Relaxed crystal structures

Ca3Ga2Ge3O12 (Ia-3d), relaxed in r2SCANh:
{"group": "Ia-3d", "cell": {"a": 12.223}, "sites": [["Ca", "24c", 0.125, 0, 0.25], ["Ga", "16a", 0, 0, 0], ["Ge", "24d", 0.375, 0, 0.25], ["O", "96h", 0.0337, 0.0501, 0.6507]]}

Ca3In2Si3O12 (Ia-3d), relaxed in r2SCANh:
{"group": "Ia-3d", "cell": {"a": 12.304}, "sites": [["Ca", "24c", 0.125, 0, 0.25], ["In", "16a", 0, 0, 0], ["Si", "24d", 0.375, 0, 0.25], ["O", "96h", 0.0405, 0.0526, 0.661]]}

Na3Ga3Te2O12 (Ia-3d), relaxed in r2SCANh:
{"group": "Ia-3d", "cell": {"a": 12.339}, "sites": [["Na", "24c", 0.125, 0, 0.25], ["Ga", "24d", 0.375, 0, 0.25], ["Te", "16a", 0, 0, 0], ["O", "96h", 0.0304, 0.0458, 0.6449]]}

Ca3In2Ge3O12 (Ia-3d), relaxed in r2SCANh:
{"group": "Ia-3d", "cell": {"a": 12.571}, "sites": [["Ca", "24c", 0.125, 0, 0.25], ["In", "16a", 0, 0, 0], ["Ge", "24d", 0.375, 0, 0.25], ["O", "96h", 0.0351, 0.0549, 0.6578]]}

Ca3Zn3Te2O12 (Ia-3d), relaxed in r2SCANh:
{"group": "Ia-3d", "cell": {"a": 12.548}, "sites": [["Ca", "24c", 0.125, 0, 0.25], ["Zn", "24d", 0.375, 0, 0.25], ["Te", "16a", 0, 0, 0], ["O", "96h", 0.0268, 0.0494, 0.6425]]}
